Relaxed structures: Zn0.125Cd0.875Se/Zn0.5Cd0.5Se0.75Te0.25 on Zn0.25Cd0.75Se(001)

Each layer is strained to the substrate's lattice, and an alloy is one quasirandom cell.

Bulk Zn0.5Cd0.5Se0.75Te0.25, strained in its (001) plane (8 Cd, 12 Se, 4 Te and 8 Zn atoms), relaxed in r2SCAN+rVV10:
32
Lattice="8.4825 0 0 0 8.4825 0 0 0 11.9096" pbc="T T T"
Zn 4.087 0.061 0.626
Zn 0.118 0.14 0.702
Cd 4.197 4.19 0.718
Zn 0.035 4.091 0.786
Te 6.331 0.02 2.023
Se 2.123 0.152 2.119
Se 6.464 4.211 2.136
Se 2.01 4.099 2.239
Zn 2.096 2.088 3.637
Cd 2.081 6.403 3.561
Cd 6.435 6.318 3.747
Cd 6.418 2.153 3.801
Se 4.084 2.127 5.051
Se 0.193 2.008 5.204
Se 4.194 6.342 5.15
Se 0.088 6.471 5.308
Zn 0.165 0.029 6.696
Cd 4.103 0.032 6.656
Cd 0.159 4.211 6.702
Cd 4.08 4.195 6.671
Te 6.46 0.12 8.141
Se 2.033 0.016 8.311
Te 6.345 4.135 8.274
Se 2.14 4.231 8.443
Zn 2.094 2.098 9.72
Zn 2.151 6.394 9.659
Cd 6.283 6.42 9.834
Zn 6.391 2.076 9.867
Se 4.199 2.024 11.065
Se 0.042 2.132 11.17
Se 4.052 6.464 11.219
Te 0.139 6.34 11.316

A superlattice of the two layers (32 Cd, 43 Se, 5 Te and 16 Zn atoms), relaxed in r2SCAN:
96
Lattice="8.4825 0 0 0 8.4825 0 0 0 36.2796" pbc="T T T"
Cd 4.259 0.026 0.72
Cd 0.005 4.196 0.726
Cd 4.232 4.204 0.743
Zn 8.478 0.046 0.75
Se 2.021 0.005 2.155
Se 6.468 0.13 2.22
Se 6.362 4.11 2.315
Se 2.116 4.238 2.288
Cd 6.38 6.384 3.698
Cd 2.112 2.081 3.79
Zn 6.385 2.098 3.751
Cd 2.103 6.403 3.772
Se 4.367 2.103 5.199
Se 8.366 2.115 5.227
Se 4.26 6.365 5.289
Se 8.463 6.362 5.322
Cd 4.262 0.019 6.838
Cd 8.463 0.025 6.848
Cd 4.263 4.21 6.836
Cd 8.465 4.212 6.849
Se 2.122 0.006 8.4
Se 2.118 4.234 8.421
Se 6.361 8.48 8.431
Se 6.368 4.236 8.453
Cd 2.097 2.107 10.004
Cd 6.387 2.102 10.01
Cd 2.091 6.375 10.012
Cd 6.384 6.373 10.013
Se 4.245 2.118 11.54
Se 8.48 2.015 11.626
Se 4.249 6.357 11.56
Se 8.466 6.472 11.651
Cd 4.281 0.008 13.126
Zn 8.461 0.02 13.083
Cd 4.298 4.225 13.118
Cd 8.439 4.23 13.091
Se 1.998 8.477 14.487
Se 6.501 0.093 14.608
Se 2.12 4.247 14.593
Se 6.376 4.143 14.758
Cd 2.08 2.093 16.094
Zn 6.417 2.072 16.11
Cd 2.068 6.389 16.105
Cd 6.421 6.408 16.169
Se 4.346 2.014 17.488
Se 8.391 2.131 17.624
Se 4.214 6.459 17.64
Se 0.038 6.337 17.783
Zn 0.069 0.042 18.975
Zn 4.165 0.047 18.962
Cd 4.265 4.187 19.04
Zn 8.473 4.183 19.062
Se 2.118 0.135 20.365
Te 6.358 8.48 20.405
Se 2.01 4.114 20.481
Se 6.488 4.238 20.506
Zn 2.083 2.091 21.898
Cd 2.09 6.401 21.854
Cd 6.437 2.16 22.138
Cd 6.432 6.317 22.144
Se 4.07 2.129 23.345
Se 0.218 2.018 23.529
Se 4.169 6.344 23.499
Se 0.121 6.471 23.648
Zn 0.174 0.038 25.029
Cd 4.101 0.051 24.988
Cd 4.075 4.178 25.001
Cd 0.157 4.212 25.051
Te 6.463 0.131 26.485
Te 6.338 4.137 26.626
Se 2.036 0.023 26.658
Se 2.142 4.23 26.791
Zn 2.151 6.396 28.012
Zn 2.092 2.101 28.076
Zn 6.39 2.081 28.235
Cd 6.285 6.43 28.19
Se 4.186 2.028 29.437
Se 0.051 2.131 29.547
Se 4.047 6.466 29.578
Te 0.147 6.346 29.681
Zn 4.059 0.059 30.908
Zn 0.138 0.139 31.003
Cd 4.162 4.197 31.007
Zn 0.053 4.098 31.071
Te 6.321 0.023 32.27
Se 6.455 4.214 32.384
Se 2.123 0.145 32.462
Se 2.001 4.108 32.586
Zn 2.087 2.089 34.001
Cd 6.384 2.156 34.039
Cd 6.416 6.322 33.983
Cd 2.061 6.406 33.962
Se 4.115 2.129 35.395
Se 0.109 2 35.506
Se 4.241 6.343 35.481
Se 8.473 6.478 35.637
